Relaxed surfaces of TaTe2 (C2/m)

Miller indices refer to the conventional cell with roughly a = 14.9 Å, b = 3.6 Å, c = 15.1 Å, beta = 93.5°. A slab's termination, or an adsorbate's site, needn't be the most stable one. Unless it was free, the lattice is the bulk crystal's, which may come from another functional.

A (20-1) slab (10 Ta and 20 Te atoms), relaxed in r2SCAN+D4:
30
Lattice="3.6284 0 0 1.8142 16.3996 0 0 0 25.8151" pbc="T T F"
Te 1.814 0.874 7.487
Te 3.628 10.578 7.481
Te 3.628 3.983 7.574
Te 1.814 7.313 8.069
Te 1.814 13.962 8.062
Ta 3.628 0.149 9.423
Ta 1.814 2.945 9.497
Ta 1.814 9.887 9.485
Ta 3.628 5.744 9.595
Ta 3.628 12.396 9.589
Te 3.628 14.99 10.928
Te 3.628 8.306 10.966
Te 3.628 1.936 11.4
Te 1.814 5.003 11.503
Te 1.814 11.695 11.573
Te 1.814 7.644 14.242
Te 1.814 14.335 14.312
Te 1.814 1.002 14.415
Te 3.628 11.032 14.849
Te 3.628 4.349 14.887
Ta 3.628 6.943 16.227
Ta 3.628 13.594 16.22
Ta 1.814 9.451 16.33
Ta 1.814 16.394 16.318
Ta 1.814 2.789 16.392
Te 1.814 12.026 17.746
Te 1.814 5.376 17.753
Te 3.628 15.355 18.241
Te 3.628 2.065 18.328
Te 3.628 8.76 18.334

A (510) slab (25 Ta and 50 Te atoms), relaxed in r2SCAN+D4:
75
Lattice="11.7117 0 0 -0.5712 15.0704 0 0 0 25.416" pbc="T T F"
Te 3.31 9.347 7.55
Te 8.388 0.305 7.582
Te 1.944 1.1 7.633
Te 10.596 3.278 7.581
Te 1.062 6.407 7.624
Te 8.577 10.114 7.64
Te 4.16 4.067 7.733
Te 6.382 7.056 7.746
Te 5.553 12.401 7.661
Te 10.884 13.055 7.682
Ta 11.063 0.601 8.227
Ta 1.518 3.769 8.29
Ta 5.939 9.675 8.273
Ta 8.21 12.734 8.304
Ta 3.709 6.693 8.373
Te 7.654 3.113 9.78
Te 0.325 9.318 9.786
Te 5.472 0.259 9.854
Te 10.125 6.108 10.027
Te 2.909 12.089 10.085
Ta 2.957 9.175 10.416
Ta 10.246 3.325 10.535
Ta 1.139 6.787 10.546
Ta 8.141 0.426 10.572
Ta 5.565 12.82 10.591
Te 11.038 0.623 10.844
Te 5.863 9.817 10.85
Te 1.423 3.791 10.874
Te 8.35 12.721 10.92
Te 3.961 6.602 10.979
Te 2.828 0.126 12.117
Te 4.977 2.955 12.117
Te 9.412 9.1 12.11
Te 0.257 11.991 12.237
Te 7.506 5.789 12.355
Ta 7.672 2.797 12.548
Ta 0.427 8.934 12.595
Ta 5.62 0.213 12.708
Ta 10.243 6.562 12.821
Ta 2.998 12.699 12.868
Te 3.164 9.707 13.061
Te 10.413 3.506 13.179
Te 8.413 0.3 13.299
Te 1.258 6.396 13.306
Te 5.693 12.542 13.299
Te 6.708 8.895 14.437
Te 2.32 2.776 14.496
Te 9.246 11.705 14.542
Te 4.806 5.679 14.566
Te -0.368 14.873 14.572
Ta 3.1 0 14.844
Ta 5.105 2.676 14.825
Ta 9.53 8.71 14.87
Ta 0.423 12.172 14.881
Ta 7.713 6.321 15
Te 7.76 3.407 15.331
Te 0.544 9.389 15.389
Te 5.769 0.167 15.562
Te 10.345 6.178 15.63
Te 3.015 12.383 15.636
Ta 6.961 8.803 17.043
Ta 2.46 2.762 17.112
Ta 4.731 5.821 17.143
Ta 9.151 11.728 17.126
Ta -0.393 14.896 17.189
Te 11.497 2.442 17.734
Te 4.288 8.44 17.67
Te 6.51 11.429 17.683
Te 2.853 0.121 17.834
Te 5.117 3.095 17.755
Te 2.093 5.383 17.776
Te 9.608 9.09 17.792
Te 0.074 12.218 17.835
Te 8.726 14.397 17.783
Te 7.36 6.149 17.866

A (11-3) slab (20 Ta and 40 Te atoms), relaxed in r2SCAN+D4:
60
Lattice="7.6272 0 0 -3.4661 18.2733 0 0 0 27.2032" pbc="T T F"
Te 6.885 3.765 7.397
Te 0.943 11.049 7.441
Te 1.661 14.744 7.439
Te 6.21 0.088 7.471
Te 0 7.359 7.477
Ta 6.612 1.997 9.42
Ta 0.556 9.174 9.396
Ta 1.363 12.89 9.433
Ta 2.285 16.49 9.427
Ta -0.289 5.452 9.502
Te -1.069 13.434 10.288
Te 4.203 2.513 10.358
Te 4.946 6.034 10.406
Te -1.663 9.722 10.624
Te 0.044 17.064 10.598
Te 1.43 7.051 10.927
Te 2.348 10.722 10.867
Te 3.133 14.353 10.943
Te 4.06 18.07 10.867
Te 0.742 3.392 10.973
Ta 5.165 0.715 12.214
Ta 0.018 11.695 12.209
Ta 5.842 3.988 12.271
Ta -1.09 7.267 12.348
Ta 0.586 14.586 12.312
Te -1.902 15.516 13.2
Te 3.33 4.592 13.257
Te 4.075 8.078 13.292
Te 2.789 0.801 13.515
Te 5.259 11.734 13.524
Te 0.523 9.187 13.688
Te 2.214 16.527 13.679
Te 6.864 1.91 13.911
Te -0.018 5.396 13.947
Te 1.748 12.746 14.004
Ta 4.401 2.721 14.855
Ta 5.097 6 14.932
Ta -0.741 13.676 14.891
Ta 5.774 9.273 14.989
Ta -0.172 16.567 14.994
Te 2.57 6.596 16.231
Te 1.882 2.937 16.276
Te 3.413 10.192 16.337
Te 4.341 13.909 16.26
Te -2.502 17.54 16.336
Te 4.975 0.266 16.579
Te -0.198 11.198 16.605
Te 5.993 3.955 16.797
Te -0.892 7.475 16.845
Te 0.914 14.828 16.915
Ta 3.601 4.536 17.701
Ta 2.756 0.814 17.807
Ta 4.327 7.992 17.783
Ta 5.188 11.771 17.777
Ta -1.517 15.371 17.771
Te 3.312 2.629 19.726
Te 4.729 9.9 19.732
Te 4.054 6.223 19.806
Te -1.815 13.518 19.764
Te -1.097 17.212 19.762

A (001) slab (5 Ta and 10 Te atoms), relaxed in r2SCAN+D4 with the first 4 atoms held:
15
Lattice="3.6284 0 0 -1.8142 7.4083 0 0 0 27.906" pbc="T T F"
Te 0 6.597 11.494
Te 1.814 4.385 13.543
Te 0 1.03 14.316
Ta 0 6.387 14.391
Te 1.814 1.938 7.148
Te 1.814 5.763 8.11
Ta 0 3.634 8.358
Ta 1.814 4.594 10.643
Te 0 2.458 10.797
Te 0 5.186 16.818
Ta 1.814 7.294 16.892
Te 1.814 2.055 17.229
Ta 1.814 1.102 19.66
Te 1.814 6.438 19.713
Te 0 2.753 20.877

A (10-3) slab (25 Ta and 50 Te atoms), relaxed in r2SCAN+D4:
75
Lattice="3.6284 0 0 0 46.0754 0 0 0 25.7319" pbc="T T F"
Te 0 41.141 7.196
Te 0 13.46 7.392
Te 0 37.223 7.508
Te 0 32.337 7.583
Te 0 9.541 7.693
Te 0 28.434 7.66
Te 0 4.676 7.755
Te 0 22.784 7.823
Te 0 0.749 7.889
Te 0 18.854 8.127
Ta 1.814 39.219 8.112
Ta 1.814 11.535 8.303
Ta 1.814 30.387 8.285
Ta 1.814 2.72 8.454
Ta 1.814 20.841 8.553
Te 1.814 34.525 9.85
Te 1.814 6.86 10.045
Te 1.814 25.07 10.025
Ta 0 40.872 9.991
Te 1.814 43.052 10.136
Ta 0 13.181 10.185
Te 1.814 15.361 10.33
Ta 0 32.495 10.529
Ta 0 4.826 10.705
Ta 0 23.162 10.816
Te 1.814 38.9 10.799
Te 1.814 30.316 10.893
Te 1.814 11.209 10.99
Te 1.814 2.653 11.06
Te 1.814 20.971 11.162
Te 0 27.128 12.231
Te 0 45.586 12.2
Te 0 17.893 12.378
Ta 1.814 34.146 12.534
Ta 1.814 6.462 12.729
Te 0 36.302 12.729
Te 0 41.521 12.808
Te 0 8.62 12.924
Ta 1.814 25.07 12.866
Te 0 13.839 13.003
Ta 1.814 43.678 13.003
Ta 1.814 15.995 13.198
Te 0 32.247 13.354
Te 0 4.555 13.532
Te 0 23.013 13.501
Te 1.814 29.17 14.57
Te 1.814 1.412 14.672
Te 1.814 38.931 14.742
Te 1.814 19.824 14.839
Te 1.814 11.24 14.933
Ta 0 26.978 14.916
Ta 0 45.315 15.027
Ta 0 17.646 15.203
Te 1.814 34.779 15.402
Ta 0 36.959 15.547
Te 1.814 7.089 15.596
Ta 0 9.269 15.741
Te 1.814 25.07 15.707
Te 1.814 43.281 15.687
Te 1.814 15.616 15.882
Ta 1.814 29.299 17.179
Ta 1.814 1.345 17.278
Ta 1.814 19.754 17.447
Ta 1.814 38.606 17.429
Ta 1.814 10.922 17.62
Te 0 31.286 17.605
Te 0 3.316 17.843
Te 0 27.356 17.909
Te 0 40.599 18.039
Te 0 45.465 17.977
Te 0 17.803 18.149
Te 0 21.706 18.071
Te 0 12.918 18.224
Te 0 36.68 18.34
Te 0 9 18.536

A (201) slab (10 Ta and 20 Te atoms), relaxed in r2SCAN+D4:
30
Lattice="3.6284 0 0 -1.8142 17.1961 0 0 0 30.0208" pbc="T T F"
Te 0 2.346 7.45
Te 1.814 9.94 8.94
Ta 1.814 1.891 9.44
Te 0 16.476 9.721
Ta 0 9.399 10.936
Te 0 6.683 10.998
Te 0 2.862 11.263
Ta 1.814 17.181 11.839
Te 1.814 14.359 12.043
Te 1.814 10.54 12.721
Ta 1.814 7.779 12.851
Te 1.814 0.959 13.707
Ta 0 15.466 13.818
Te 1.814 5.11 14.023
Te 0 7.954 15.002
Te 0 12.822 15.019
Te 1.814 15.666 15.997
Ta 0 5.311 16.203
Te 0 2.622 16.314
Ta 1.814 12.998 17.17
Te 1.814 10.237 17.3
Te 1.814 6.418 17.977
Ta 1.814 3.595 18.182
Te 1.814 0.719 18.758
Te 0 14.094 19.022
Ta 0 11.378 19.085
Te 0 4.301 20.3
Ta 0 1.689 20.581
Te 1.814 10.837 21.081
Te 1.814 1.234 22.571

A (10-1) slab (10 Ta and 20 Te atoms), relaxed in r2SCAN+D4 with the first 14 atoms held:
30
Lattice="3.6284 0 0 0 20.4992 0 0 0 27.7579" pbc="T T F"
Te 1.814 8.846 11.477
Te 0 0.821 12.328
Ta 0 17.035 12.279
Te 0 11.714 12.606
Te 1.814 4.143 12.89
Te 1.814 15.036 13.168
Ta 1.814 19.321 13.217
Te 0 7.011 14.019
Ta 0 2.806 14.448
Te 0 18.003 14.867
Te 1.814 0.824 15.343
Ta 1.814 5.414 15.468
Te 1.814 10.005 15.594
Te 0 13.325 16.069
Te 0 9.038 7.537
Te 1.814 12.048 8.518
Ta 1.814 7.706 9.127
Te 0 5.693 9.52
Ta 0 10.542 10.051
Te 0 15.033 10.119
Te 1.814 18.335 10.614
Ta 1.814 13.046 11.035
Ta 0 8.028 16.487
Te 0 3.804 16.936
Ta 1.814 11.973 17.728
Te 1.814 6.693 18.064
Te 1.814 16.376 18.156
Ta 0 14.339 18.572
Te 0 9.999 18.651
Te 1.814 13.091 20.296

A (112) slab (20 Ta and 40 Te atoms), relaxed in r2SCAN+D4:
60
Lattice="7.6272 0 0 0.849 16.7147 0 0 0 26.5119" pbc="T T F"
Te 1.99 0.973 7.043
Te 3.44 4.425 6.978
Te 6.99 11.077 7.039
Te 5.359 7.685 7.08
Te 1.133 14.434 7.095
Ta 1.773 3.081 8.721
Ta 3.505 6.542 8.722
Ta 6.964 13.236 8.725
Ta 5.293 9.828 8.794
Ta 1.055 16.614 8.829
Te 0.958 5.671 9.407
Te 4.401 12.394 9.424
Te 6.875 2.388 9.466
Te 2.729 9.08 9.48
Te 6.144 15.758 9.498
Te 3.389 2.281 10.634
Te 6.953 8.957 10.643
Te 2.665 15.748 10.703
Te 4.889 5.773 10.769
Te 0.684 12.49 10.806
Ta 2.33 4.563 11.714
Ta 5.729 11.23 11.715
Ta 0.857 1.529 11.801
Ta 4.425 8.575 11.843
Ta 7.817 15.279 11.88
Te 1.997 7.3 12.61
Te 5.412 14.01 12.628
Te 5.917 0.89 12.722
Te 7.512 4.038 12.681
Te 3.254 10.887 12.76
Te 2.573 0.642 13.79
Te 6.085 7.36 13.751
Te 1.827 14.208 13.83
Te 3.927 4.236 13.884
Te 7.342 10.946 13.901
Ta 1.522 2.967 14.632
Ta 0.006 0.002 14.711
Ta 4.914 9.671 14.669
Ta 3.61 7.016 14.796
Ta 7.009 13.683 14.798
Te 1.029 5.756 15.706
Te 4.45 12.474 15.743
Te 6.675 2.498 15.809
Te 2.386 9.29 15.869
Te 5.95 15.965 15.878
Te 3.196 2.488 17.013
Te 6.611 9.166 17.032
Te 2.465 15.858 17.046
Te 4.939 5.852 17.088
Te 0.755 12.575 17.105
Ta 0.657 1.632 17.683
Ta 4.046 8.419 17.718
Ta 2.375 5.01 17.787
Ta 5.834 11.704 17.79
Ta 7.566 15.165 17.791
Te 0.579 3.813 19.417
Te 3.98 10.561 19.432
Te 6.5 0.558 19.469
Te 2.349 7.169 19.473
Te 5.899 13.821 19.534

A (100) slab (10 Ta and 20 Te atoms), relaxed in r2SCAN+D4 with the first 17 atoms held:
30
Lattice="3.6284 0 0 0 15.0812 0 0 0 31.7755" pbc="T T F"
Ta 1.814 2.542 12.53
Te 1.814 5.446 12.566
Te 0 12.341 12.838
Ta 0 0 13.705
Te 0 2.74 14.573
Te 1.814 9.635 14.845
Ta 1.814 12.539 14.881
Te 0 6.355 15.809
Te 1.814 15.021 15.861
Ta 0 8.892 16.903
Te 0 11.812 16.931
Te 1.814 3.713 17.875
Ta 1.814 6.632 17.903
Te 0 0.504 18.945
Te 1.814 9.17 18.997
Ta 0 2.986 19.925
Te 0 5.89 19.961
Te 0 9.706 7.845
Te 1.814 5.902 8.415
Ta 1.814 8.412 9.46
Te 0 3.238 10.443
Ta 0 6.16 10.56
Te 1.814 0.061 11.518
Te 0 8.738 11.561
Te 1.814 12.825 20.362
Ta 1.814 0.598 21.052
Te 1.814 3.275 21.994
Ta 0 12.981 22.42
Te 0 0.388 23.265
Te 1.814 11.746 24.052

A (40-1) slab (15 Ta and 30 Te atoms), relaxed in r2SCAN+D4 with the first 20 atoms held:
45
Lattice="3.6284 0 0 1.8142 30.6251 0 0 0 28.3744" pbc="T T F"
Ta 3.628 21.413 11.823
Te 3.628 12.185 11.928
Te 3.628 30.046 11.867
Te 1.814 26.674 12.13
Ta 1.814 17.386 12.905
Te 1.814 9.075 13.223
Te 3.628 5.659 13.366
Ta 3.628 14.635 13.432
Te 3.628 23.611 13.498
Te 1.814 20.195 13.641
Ta 1.814 11.884 13.959
Te 1.814 2.596 14.733
Te 3.628 17.084 14.936
Ta 3.628 7.857 15.04
Te 1.814 29.849 14.996
Ta 1.814 5.423 15.465
Te 1.814 14.056 15.509
Te 3.628 26.82 15.57
Te 3.628 10.683 15.772
Ta 3.628 1.395 16.546
Te 1.814 0.576 7.704
Te 3.628 4.382 7.837
Te 1.814 28.087 8.229
Ta 1.814 2.79 9.122
Te 3.628 25.044 9.56
Te 1.814 21.628 9.722
Ta 1.814 30.453 9.799
Ta 3.628 27.86 10.305
Te 3.628 18.581 11.082
Te 3.628 2.435 11.156
Te 1.814 15.22 11.331
Ta 1.814 23.858 11.399
Te 1.814 23.759 16.78
Te 3.628 20.317 16.929
Te 1.814 7.654 17.136
Ta 3.628 29.27 17.076
Te 3.628 4.212 17.278
Ta 1.814 26.54 17.599
Ta 3.628 22.556 18.544
Te 1.814 1.11 18.59
Ta 1.814 20.085 19.041
Te 1.814 28.696 19.188
Te 3.628 25.338 19.439
Te 3.628 18.411 20.254
Te 1.814 22.245 20.685

A (001) slab (10 Ta and 20 Te atoms), relaxed in r2SCAN+D4:
30
Lattice="3.6284 0 0 -1.8142 7.4083 0 0 0 42.6926" pbc="T T F"
Te -0.001 3.549 6.959
Ta 1.813 5.168 8.196
Te -0.001 7.235 8.249
Te 1.813 4.243 10.644
Te -0.002 1.037 11.125
Ta -0.002 6.387 11.142
Te -0.001 5.268 13.614
Ta 1.813 7.374 13.693
Te 1.813 2.114 14.034
Ta 1.814 1.018 16.456
Te 1.814 6.387 16.459
Te -0.001 3.019 17.288
Te 1.814 0.796 19.349
Te 1.814 4.92 20.018
Ta 0 2.812 20.2
Ta 1.815 3.694 22.493
Te 0 1.585 22.675
Te 0 5.709 23.343
Te 1.815 3.486 25.404
Te 0 0.119 26.234
Ta 0 5.487 26.236
Te 0.001 4.392 28.659
Ta 1.815 6.54 28.999
Te 1.815 1.237 29.079
Ta 1.816 0.118 31.551
Te 1.816 5.468 31.568
Te 0.002 2.262 32.049
Te 0.001 6.679 34.443
Ta 0.001 1.338 34.497
Te 1.816 2.956 35.733

A (20-3) slab (15 Ta and 30 Te atoms), relaxed in r2SCAN+D4 with the first 31 atoms held:
45
Lattice="3.6284 0 0 1.8142 26.1008 0 0 0 32.541" pbc="T T F"
Te 1.814 1.187 11.723
Ta 1.814 10.284 11.777
Te 1.814 15.557 12.473
Te 3.628 8.651 13.023
Ta 1.814 25.656 12.968
Te 3.628 3.757 13.425
Te 3.628 23.53 13.429
Ta 3.628 13.923 13.812
Te 1.814 11.783 14.265
Ta 1.814 1.893 14.509
Te 3.628 18.104 14.753
Ta 1.814 15.964 15.206
Te 3.628 0.03 15.593
Te 1.814 6.357 15.589
Te 1.814 21.236 15.996
Ta 3.628 4.232 16.05
Te 3.628 14.331 16.545
Te 3.628 9.505 16.746
Ta 3.628 19.604 17.241
Te 1.814 2.599 17.295
Te 1.814 17.479 17.702
Te 3.628 23.806 17.698
Ta 1.814 7.871 18.085
Te 3.628 5.731 18.538
Ta 1.814 21.942 18.782
Te 1.814 12.052 19.026
Ta 3.628 9.912 19.479
Te 3.628 0.305 19.862
Te 3.628 20.079 19.866
Ta 3.628 24.281 20.323
Te 1.814 8.279 20.818
Te 3.628 7.209 7.46
Te 3.628 3.489 8.609
Ta 1.814 5.537 8.684
Te 1.814 9.925 9.089
Ta 3.628 8.129 10.254
Te 1.814 6.147 11.221
Te 3.628 12.429 11.297
Te 1.814 3.451 20.972
Te 1.814 22.652 21.59
Ta 3.628 1.803 22.332
Te 3.628 25.779 22.843
Ta 1.814 3.937 23.63
Te 3.628 6.018 23.62
Te 3.628 2.373 25.077
